Relaxed structures: F-43m SiC(100) on Pnma CaSc2O4(001)

6 cells of SiC(100) on 2 of CaSc2O4(001), with [011] along [010]; the film is strained by +2.1% and +2.1% in the plane and −1.5% along its normal. The learned potential PET-MAD placed the film on the substrate, for up to three pairs of terminations. DFT then relaxed up to 6 Å on each side of the interface, with the rest of the substrate held and the rest of the film rigid, and the same atoms of each slab alone.

The interface (54 C, 16 Ca, 64 O, 32 Sc and 54 Si atoms), relaxed in r2SCAN+rVV10:
220
Lattice="-6.2789 0 0 -3.1395 -9.4215 0 0 0 56" pbc="T T F"
O -7.061 -9.201 7.114
O -3.921 -9.201 7.114
O -5.493 -2.657 7.695
O -2.354 -2.657 7.695
Ca -7.062 -7.113 7.87
Ca -3.922 -7.113 7.87
Sc -5.491 -0.6 8.026
Sc -2.352 -0.6 8.026
O -5.493 -5.368 8.225
O -2.353 -5.368 8.225
Sc -7.063 -3.787 8.172
Sc -3.923 -3.787 8.172
O -8.632 -8.082 9.22
O -5.493 -8.082 9.22
O -3.924 -1.083 9.644
O -0.785 -1.083 9.644
O -7.063 -3.959 10.164
O -3.923 -3.959 10.164
Sc -7.062 -8.673 10.567
Sc -3.923 -8.673 10.567
Sc -5.492 -5.377 10.575
Sc -2.353 -5.377 10.575
Ca -5.494 -2.227 10.959
Ca -2.354 -2.227 10.959
O -7.063 -6.606 11.253
O -3.924 -6.606 11.253
O -8.632 -9.184 11.778
O -5.493 -9.184 11.778
O -5.494 -4.515 12.466
O -2.355 -4.515 12.466
O -3.924 -1.962 12.949
O -0.785 -1.962 12.949
Ca -5.494 -7.013 13.165
Ca -2.355 -7.013 13.165
Sc -5.494 -0.668 13.619
Sc -2.355 -0.668 13.619
Sc -7.064 -3.957 13.676
Sc -3.924 -3.957 13.676
O -7.064 -8.667 14.02
O -3.924 -8.667 14.02
O -7.064 -5.883 14.603
O -3.924 -5.883 14.603
O -5.494 -3.539 15.126
O -2.355 -3.539 15.126
O -5.494 -0.754 15.709
O -2.355 -0.754 15.709
Sc -7.064 -8.754 16.11
Sc -3.924 -8.754 16.11
Sc -5.494 -5.465 16.053
Sc -2.355 -5.465 16.053
Ca -7.064 -2.409 16.564
Ca -3.924 -2.409 16.564
O -8.633 -7.46 16.78
O -5.494 -7.46 16.78
O -7.064 -4.907 17.263
O -3.924 -4.907 17.263
O -3.924 -0.196 18.018
O -0.785 -0.196 18.018
O -5.494 -2.749 18.501
O -2.355 -2.749 18.501
Ca -7.064 -7.119 18.717
Ca -3.924 -7.119 18.717
Sc -7.064 -4.043 19.171
Sc -3.924 -4.043 19.171
Sc -5.494 -0.754 19.228
Sc -2.355 -0.754 19.228
O -5.494 -5.465 19.572
O -2.355 -5.465 19.572
O -8.633 -8.25 20.155
O -5.494 -8.25 20.155
O -3.924 -1.172 20.677
O -0.785 -1.172 20.677
O -7.064 -3.956 21.261
O -3.924 -3.956 21.261
Sc -7.064 -8.667 21.605
Sc -3.924 -8.667 21.605
Sc -5.494 -5.378 21.662
Sc -2.355 -5.378 21.662
Ca -5.494 -2.302 22.116
Ca -2.355 -2.302 22.116
O -7.064 -6.673 22.332
O -3.924 -6.673 22.332
O -8.633 -9.226 22.815
O -5.494 -9.226 22.815
O -5.501 -4.507 23.56
O -2.368 -4.476 23.553
O -3.902 -1.954 24.05
O -0.795 -1.944 24.022
Ca -5.504 -7.059 24.205
Ca -2.346 -6.943 24.31
Sc -5.473 -0.688 24.719
Sc -2.346 -0.687 24.69
Sc -3.931 -3.957 24.779
Sc -7.081 -3.933 24.782
O -3.885 -8.634 25.043
O -7.059 -8.72 25.125
O -7.107 -5.844 25.632
O -3.887 -5.852 25.711
O -5.522 -3.466 26.098
O -2.394 -3.549 26.36
O -2.194 -0.73 26.771
Sc -5.545 -5.568 26.864
O -5.525 -0.688 26.864
Sc -3.925 -8.648 27.013
Sc -6.99 -8.792 27.201
O -5.49 -7.498 27.401
Sc -2.43 -5.229 27.599
Ca -4.045 -2.451 27.667
Ca -0.815 -2.373 27.791
O -8.608 -7.401 27.89
O -6.843 -4.66 28.253
O -4.304 -4.667 28.291
Si -5.593 -4.512 29.388
Si -2.996 -0.667 29.481
Si -8.688 -7.399 29.573
C -5.631 -2.856 30.132
C -2.5 -2.35 30.086
C -2.464 -5.805 30.266
C -8.725 -8.95 30.352
C -5.599 -8.741 30.519
C -5.611 -5.91 30.506
Si -4.068 -2.636 31.213
Si -0.928 -2.602 31.2
Si -3.997 -8.885 31.431
Si -7.223 -5.803 31.412
Si -3.99 -5.822 31.406
Si -7.227 -8.855 31.498
C -7.217 -4.163 32.395
C -4.018 -4.178 32.396
C -4.07 -1.092 32.431
C -0.888 -1.087 32.412
C -4.003 -7.341 32.531
C -7.205 -7.316 32.556
Si -5.618 -4.177 33.476
Si -2.475 -4.178 33.506
Si -5.62 -1.074 33.522
Si -2.474 -1.087 33.493
Si -5.601 -7.336 33.555
Si -2.475 -7.328 33.6
C -8.753 -8.921 34.617
C -5.612 -8.93 34.589
C -5.611 -5.749 34.587
C -2.474 -5.741 34.618
C -5.615 -2.632 34.592
C -2.473 -2.627 34.599
Si -7.182 -8.907 35.673
Si -4.043 -8.907 35.673
Si -7.182 -5.766 35.673
Si -4.043 -5.766 35.673
Si -4.043 -2.626 35.673
Si -0.904 -2.626 35.673
C -7.182 -7.336 36.744
C -4.043 -7.336 36.744
C -7.182 -4.196 36.744
C -4.043 -4.196 36.744
C -4.043 -1.055 36.744
C -0.904 -1.055 36.744
Si -5.613 -7.336 37.816
Si -2.473 -7.336 37.816
Si -5.613 -4.196 37.816
Si -2.473 -4.196 37.816
Si -5.613 -1.055 37.816
Si -2.473 -1.055 37.816
C -8.752 -8.907 38.887
C -5.613 -8.907 38.887
C -5.613 -5.766 38.887
C -2.473 -5.766 38.887
C -5.613 -2.626 38.887
C -2.473 -2.626 38.887
Si -7.182 -8.907 39.958
Si -4.043 -8.907 39.958
Si -7.182 -5.766 39.958
Si -4.043 -5.766 39.958
Si -4.043 -2.626 39.958
Si -0.904 -2.626 39.958
C -7.182 -7.336 41.03
C -4.043 -7.336 41.03
C -7.182 -4.196 41.03
C -4.043 -4.196 41.03
C -4.043 -1.055 41.03
C -0.904 -1.055 41.03
Si -5.613 -7.336 42.101
Si -2.473 -7.336 42.101
Si -5.613 -4.196 42.101
Si -2.473 -4.196 42.101
Si -5.613 -1.055 42.101
Si -2.473 -1.055 42.101
C -8.738 -8.906 43.17
C -5.627 -8.907 43.17
C -5.598 -5.766 43.17
C -2.488 -5.766 43.17
C -5.627 -2.626 43.17
C -2.459 -2.625 43.17
Si -4.043 -8.906 44.205
Si -7.183 -5.766 44.205
Si -4.043 -2.625 44.205
Si -7.183 -8.906 44.273
Si -4.043 -5.766 44.273
Si -0.904 -2.625 44.273
C -4.043 -7.422 45.32
C -7.182 -7.25 45.321
C -7.182 -4.282 45.32
C -4.043 -4.109 45.321
C -4.043 -1.141 45.32
C -0.903 -0.969 45.321
Si -5.612 -7.336 46.412
Si -2.473 -7.336 46.411
Si -5.612 -4.195 46.411
Si -2.473 -4.195 46.412
Si -5.612 -1.054 46.412
Si -2.473 -1.055 46.411
C -8.085 -8.905 47.332
C -6.279 -8.905 47.331
C -4.946 -5.765 47.332
C -3.139 -5.765 47.331
C -6.279 -2.624 47.331
C -1.806 -2.624 47.332
Si -7.185 -8.909 48.956
Si -4.045 -5.768 48.956
Si -0.906 -2.627 48.956

The strained slab of F-43m SiC(100) alone (54 C and 54 Si atoms), relaxed in r2SCAN+rVV10:
108
Lattice="-6.2789 0 0 -3.1395 -9.4215 0 0 0 33.6" pbc="T T F"
Si -2.451 -7.347 6.69
Si -5.59 -4.208 6.686
Si -2.45 -1.068 6.687
C -8.729 -8.19 8.356
C -2.45 -6.509 8.359
C -5.59 -5.048 8.354
C -5.588 -3.368 8.354
C -2.449 -1.91 8.354
C -2.45 -0.23 8.356
Si -7.16 -8.921 9.261
Si -4.021 -8.92 9.262
Si -7.159 -5.777 9.262
Si -4.022 -5.778 9.261
Si -4.02 -2.637 9.261
Si -0.879 -2.639 9.259
C -7.067 -7.35 10.357
C -4.115 -7.348 10.359
C -7.256 -4.206 10.36
C -3.926 -4.208 10.359
C -4.115 -1.068 10.361
C -0.787 -1.07 10.359
Si -2.451 -7.349 11.4
Si -5.591 -4.209 11.399
Si -2.451 -1.066 11.401
Si -5.591 -7.348 11.478
Si -2.451 -4.208 11.48
Si -5.59 -1.07 11.481
C -8.73 -8.905 12.511
C -5.591 -8.933 12.512
C -5.59 -5.763 12.512
C -2.451 -5.794 12.513
C -5.591 -2.655 12.512
C -2.451 -2.622 12.511
Si -7.16 -8.918 13.586
Si -4.021 -8.918 13.586
Si -7.16 -5.778 13.586
Si -4.021 -5.778 13.586
Si -4.021 -2.637 13.586
Si -0.881 -2.637 13.586
C -7.16 -7.348 14.658
C -4.021 -7.348 14.658
C -7.16 -4.207 14.658
C -4.021 -4.207 14.658
C -4.021 -1.067 14.658
C -0.881 -1.067 14.658
Si -5.59 -7.348 15.729
Si -2.451 -7.348 15.729
Si -5.59 -4.207 15.729
Si -2.451 -4.207 15.729
Si -5.59 -1.067 15.729
Si -2.451 -1.067 15.729
C -8.73 -8.918 16.8
C -5.59 -8.918 16.8
C -5.59 -5.778 16.8
C -2.451 -5.778 16.8
C -5.59 -2.637 16.8
C -2.451 -2.637 16.8
Si -7.16 -8.918 17.872
Si -4.021 -8.918 17.872
Si -7.16 -5.778 17.872
Si -4.021 -5.778 17.872
Si -4.021 -2.637 17.872
Si -0.881 -2.637 17.872
C -7.16 -7.348 18.943
C -4.021 -7.348 18.943
C -7.16 -4.207 18.943
C -4.021 -4.207 18.943
C -4.021 -1.067 18.943
C -0.881 -1.067 18.943
Si -5.59 -7.348 20.015
Si -2.451 -7.348 20.015
Si -5.59 -4.207 20.015
Si -2.451 -4.207 20.015
Si -5.59 -1.067 20.015
Si -2.451 -1.067 20.015
C -8.715 -8.918 21.084
C -5.605 -8.918 21.084
C -5.576 -5.777 21.084
C -2.465 -5.777 21.084
C -5.605 -2.637 21.084
C -2.436 -2.637 21.084
Si -4.021 -8.918 22.119
Si -7.16 -5.777 22.119
Si -4.021 -2.637 22.119
Si -7.16 -8.918 22.186
Si -4.021 -5.777 22.186
Si -0.882 -2.637 22.186
C -4.02 -7.434 23.234
C -7.16 -7.261 23.234
C -7.16 -4.293 23.234
C -4.02 -4.121 23.234
C -4.02 -1.153 23.234
C -0.881 -0.98 23.234
Si -5.59 -7.347 24.325
Si -2.45 -7.347 24.325
Si -5.59 -4.207 24.325
Si -2.45 -4.207 24.325
Si -5.59 -1.066 24.325
Si -2.45 -1.066 24.325
C -8.063 -8.917 25.246
C -6.256 -8.917 25.244
C -4.923 -5.776 25.246
C -3.117 -5.776 25.244
C -6.256 -2.636 25.244
C -1.784 -2.636 25.246
Si -7.163 -8.92 26.87
Si -4.023 -5.779 26.87
Si -0.884 -2.639 26.87

The interface (54 C, 16 Ca, 64 O, 32 Sc and 54 Si atoms), relaxed in r2SCAN+rVV10:
220
Lattice="-6.2789 0 0 -3.1395 -9.4215 0 0 0 56" pbc="T T F"
O -7.061 -9.201 7.33
O -3.921 -9.201 7.33
O -5.493 -2.657 7.911
O -2.354 -2.657 7.911
Ca -7.062 -7.113 8.086
Ca -3.922 -7.113 8.086
Sc -5.491 -0.6 8.242
Sc -2.352 -0.6 8.242
O -5.493 -5.368 8.441
O -2.353 -5.368 8.441
Sc -7.063 -3.787 8.388
Sc -3.923 -3.787 8.388
O -8.632 -8.082 9.436
O -5.493 -8.082 9.436
O -3.924 -1.083 9.86
O -0.785 -1.083 9.86
O -7.063 -3.959 10.38
O -3.923 -3.959 10.38
Sc -7.062 -8.673 10.783
Sc -3.923 -8.673 10.783
Sc -5.492 -5.377 10.79
Sc -2.353 -5.377 10.79
Ca -5.494 -2.227 11.175
Ca -2.354 -2.227 11.175
O -7.063 -6.606 11.469
O -3.924 -6.606 11.469
O -8.632 -9.184 11.994
O -5.493 -9.184 11.994
O -5.494 -4.515 12.682
O -2.355 -4.515 12.682
O -3.924 -1.962 13.165
O -0.785 -1.962 13.165
Ca -5.494 -7.013 13.381
Ca -2.355 -7.013 13.381
Sc -5.494 -0.668 13.835
Sc -2.355 -0.668 13.835
Sc -7.064 -3.957 13.892
Sc -3.924 -3.957 13.892
O -7.064 -8.667 14.236
O -3.924 -8.667 14.236
O -7.064 -5.883 14.819
O -3.924 -5.883 14.819
O -5.494 -3.539 15.342
O -2.355 -3.539 15.342
O -5.494 -0.754 15.925
O -2.355 -0.754 15.925
Sc -7.064 -8.754 16.326
Sc -3.924 -8.754 16.326
Sc -5.494 -5.465 16.269
Sc -2.355 -5.465 16.269
Ca -7.064 -2.409 16.78
Ca -3.924 -2.409 16.78
O -8.633 -7.46 16.996
O -5.494 -7.46 16.996
O -7.064 -4.907 17.479
O -3.924 -4.907 17.479
O -3.924 -0.196 18.234
O -0.785 -0.196 18.234
O -5.494 -2.749 18.716
O -2.355 -2.749 18.716
Ca -7.064 -7.119 18.933
Ca -3.924 -7.119 18.933
Sc -7.064 -4.043 19.387
Sc -3.924 -4.043 19.387
Sc -5.494 -0.754 19.444
Sc -2.355 -0.754 19.444
O -5.494 -5.465 19.788
O -2.355 -5.465 19.788
O -8.633 -8.25 20.371
O -5.494 -8.25 20.371
O -3.924 -1.172 20.893
O -0.785 -1.172 20.893
O -7.064 -3.956 21.477
O -3.924 -3.956 21.477
Sc -7.064 -8.667 21.821
Sc -3.924 -8.667 21.821
Sc -5.494 -5.378 21.877
Sc -2.355 -5.378 21.877
Ca -5.494 -2.302 22.332
Ca -2.355 -2.302 22.332
O -7.064 -6.673 22.548
O -3.924 -6.673 22.548
O -8.633 -9.226 23.03
O -5.494 -9.226 23.03
O -5.502 -4.549 23.799
O -2.368 -4.526 23.788
O -3.919 -1.98 24.289
O -0.779 -1.969 24.256
Ca -2.354 -7.006 24.5
Ca -5.485 -7.059 24.558
Sc -3.941 -3.967 24.945
Sc -2.316 -0.654 24.901
Sc -5.5 -0.624 24.933
Sc -7.077 -3.951 25
O -3.885 -8.669 25.306
O -7.075 -8.644 25.299
O -7.14 -5.805 26.015
O -3.906 -5.835 25.979
O -5.553 -3.572 26.41
O -2.319 -3.565 26.471
O -2.385 -0.795 26.911
O -5.459 -0.714 27.024
Sc -5.503 -5.546 27.306
Sc -6.942 -8.783 27.36
O -5.446 -7.494 27.438
Sc -2.429 -5.405 27.428
Sc -3.865 -8.71 27.568
Ca -3.944 -2.375 27.577
Ca -0.802 -2.268 27.799
O -8.37 -7.478 28.098
O -4.094 -4.659 28.505
C -7.84 -6.553 29.215
C -1.256 -0.382 29.355
C -4.486 -3.608 29.496
O -1.387 -3.569 29.674
Si -2.833 -0.419 30.346
Si -6.062 -6.737 30.383
Si -3.041 -6.667 30.474
Si -6.08 -3.609 30.499
Si -2.929 -3.534 30.546
Si -6.146 -0.411 30.482
C -6.073 -8.283 31.489
C -2.904 -8.26 31.53
C -6.136 -5.175 31.514
C -6.033 -2.012 31.52
C -2.905 -1.968 31.535
C -2.943 -5.125 31.552
Si -7.621 -8.27 32.583
Si -4.507 -8.276 32.577
Si -7.661 -5.161 32.62
Si -4.53 -5.14 32.595
Si -4.476 -1.986 32.598
Si -1.347 -1.988 32.602
C -7.639 -6.718 33.683
C -4.507 -6.708 33.664
C -4.506 -3.567 33.665
C -1.359 -3.568 33.671
C -4.492 -0.42 33.668
C -1.352 -0.42 33.663
Si -6.071 -6.71 34.747
Si -2.933 -6.713 34.743
Si -6.07 -3.567 34.745
Si -2.932 -3.57 34.741
Si -6.063 -0.423 34.74
Si -2.925 -0.426 34.74
C -6.07 -8.279 35.815
C -2.93 -8.279 35.815
C -6.07 -5.139 35.815
C -2.93 -5.139 35.815
C -6.07 -1.998 35.815
C -2.93 -1.998 35.815
Si -7.639 -8.279 36.887
Si -4.5 -8.279 36.887
Si -7.639 -5.139 36.887
Si -4.5 -5.139 36.887
Si -4.5 -1.998 36.887
Si -1.36 -1.998 36.887
C -7.639 -6.709 37.958
C -4.5 -6.709 37.958
C -4.5 -3.569 37.958
C -1.36 -3.569 37.958
C -4.5 -0.428 37.958
C -1.36 -0.428 37.958
Si -6.07 -6.709 39.029
Si -2.93 -6.709 39.029
Si -6.07 -3.569 39.029
Si -2.93 -3.569 39.029
Si -6.07 -0.428 39.029
Si -2.93 -0.428 39.029
C -6.07 -8.279 40.101
C -2.93 -8.279 40.101
C -6.07 -5.139 40.101
C -2.93 -5.139 40.101
C -6.07 -1.998 40.101
C -2.93 -1.998 40.101
Si -7.639 -8.279 41.172
Si -4.5 -8.279 41.172
Si -7.639 -5.139 41.172
Si -4.5 -5.139 41.172
Si -4.5 -1.998 41.172
Si -1.36 -1.998 41.172
C -7.639 -6.709 42.243
C -4.5 -6.709 42.243
C -4.5 -3.569 42.243
C -1.36 -3.569 42.243
C -4.5 -0.428 42.243
C -1.36 -0.428 42.243
Si -6.07 -6.711 43.304
Si -2.93 -6.708 43.304
Si -6.07 -3.567 43.304
Si -2.93 -3.57 43.304
Si -6.07 -0.429 43.304
Si -2.93 -0.427 43.304
C -6.07 -8.279 44.388
C -2.93 -8.279 44.376
C -6.07 -5.138 44.376
C -2.931 -5.139 44.388
C -6.07 -1.998 44.388
C -2.931 -1.998 44.376
Si -7.656 -8.279 45.44
Si -4.485 -8.28 45.44
Si -7.625 -5.139 45.44
Si -4.516 -5.138 45.44
Si -4.485 -1.998 45.44
Si -1.377 -1.998 45.44
C -7.641 -6.707 46.522
C -4.501 -6.709 46.52
C -4.501 -3.566 46.522
C -1.362 -3.569 46.52
C -4.501 -0.428 46.52
C -1.362 -0.426 46.522
Si -6.068 -7.005 47.536
Si -2.931 -6.423 47.55
Si -2.929 -3.864 47.536
Si -6.071 -3.282 47.55
Si -6.068 -0.724 47.536
Si -2.931 -0.142 47.55
C -6.083 -8.278 48.69
C -2.944 -5.137 48.69
C -6.083 -1.997 48.69

The strained slab of F-43m SiC(100) alone (54 C and 54 Si atoms), relaxed in r2SCAN+rVV10:
108
Lattice="-6.2789 0 0 -3.1395 -9.4215 0 0 0 33.6" pbc="T T F"
C -7.646 -6.327 7.165
C -4.506 -3.186 7.166
C -1.367 -0.045 7.166
Si -6.36 -6.724 8.252
Si -2.654 -6.724 8.252
Si -5.793 -3.584 8.252
Si -3.22 -3.583 8.252
Si -6.36 -0.443 8.252
Si -2.654 -0.443 8.252
C -6.108 -8.297 9.291
C -2.905 -8.297 9.292
C -6.045 -5.157 9.292
C -2.969 -5.157 9.291
C -6.108 -2.017 9.291
C -2.905 -2.016 9.292
Si -4.507 -8.286 10.347
Si -7.647 -5.146 10.347
Si -4.507 -2.005 10.347
Si -7.646 -8.307 10.384
Si -4.507 -5.167 10.384
Si -1.367 -2.026 10.384
C -7.647 -6.72 11.434
C -4.507 -6.733 11.445
C -4.507 -3.579 11.435
C -1.368 -3.592 11.445
C -4.507 -0.452 11.445
C -1.367 -0.438 11.435
Si -6.081 -6.726 12.513
Si -2.934 -6.726 12.513
Si -6.073 -3.586 12.513
Si -2.941 -3.586 12.513
Si -6.08 -0.445 12.513
Si -2.933 -0.445 12.513
C -6.077 -8.296 13.587
C -2.937 -8.296 13.587
C -6.077 -5.155 13.587
C -2.937 -5.155 13.587
C -6.077 -2.015 13.587
C -2.937 -2.015 13.587
Si -7.646 -8.296 14.658
Si -4.507 -8.296 14.658
Si -7.646 -5.155 14.658
Si -4.507 -5.155 14.658
Si -4.507 -2.015 14.658
Si -1.367 -2.015 14.658
C -7.646 -6.726 15.729
C -4.507 -6.726 15.729
C -4.507 -3.585 15.729
C -1.367 -3.585 15.729
C -4.507 -0.445 15.729
C -1.367 -0.445 15.729
Si -6.077 -6.726 16.801
Si -2.937 -6.726 16.801
Si -6.077 -3.585 16.801
Si -2.937 -3.585 16.801
Si -6.077 -0.445 16.801
Si -2.937 -0.445 16.801
C -6.077 -8.296 17.872
C -2.937 -8.296 17.872
C -6.077 -5.155 17.872
C -2.937 -5.155 17.872
C -6.077 -2.015 17.872
C -2.937 -2.015 17.872
Si -7.646 -8.296 18.943
Si -4.507 -8.296 18.943
Si -7.646 -5.155 18.943
Si -4.507 -5.155 18.943
Si -4.507 -2.015 18.943
Si -1.367 -2.015 18.943
C -7.646 -6.726 20.015
C -4.507 -6.726 20.015
C -4.507 -3.585 20.015
C -1.367 -3.585 20.015
C -4.507 -0.445 20.015
C -1.367 -0.445 20.015
Si -6.077 -6.727 21.075
Si -2.937 -6.724 21.075
Si -6.077 -3.584 21.075
Si -2.937 -3.587 21.075
Si -6.077 -0.446 21.075
Si -2.937 -0.443 21.075
C -2.937 -8.296 22.147
C -6.077 -5.155 22.147
C -2.937 -2.015 22.147
C -6.077 -8.296 22.159
C -2.938 -5.155 22.159
C -6.077 -2.015 22.159
Si -7.663 -8.295 23.211
Si -4.492 -8.296 23.211
Si -7.631 -5.156 23.211
Si -4.523 -5.155 23.211
Si -4.492 -2.015 23.211
Si -1.384 -2.014 23.211
C -7.648 -6.723 24.293
C -4.508 -6.726 24.291
C -4.508 -3.583 24.293
C -1.369 -3.585 24.291
C -4.508 -0.445 24.291
C -1.369 -0.443 24.293
Si -6.075 -7.021 25.307
Si -2.938 -6.44 25.321
Si -2.936 -3.881 25.307
Si -6.078 -3.299 25.321
Si -6.075 -0.74 25.307
Si -2.938 -0.159 25.321
C -6.09 -8.294 26.461
C -2.951 -5.154 26.461
C -6.09 -2.013 26.461
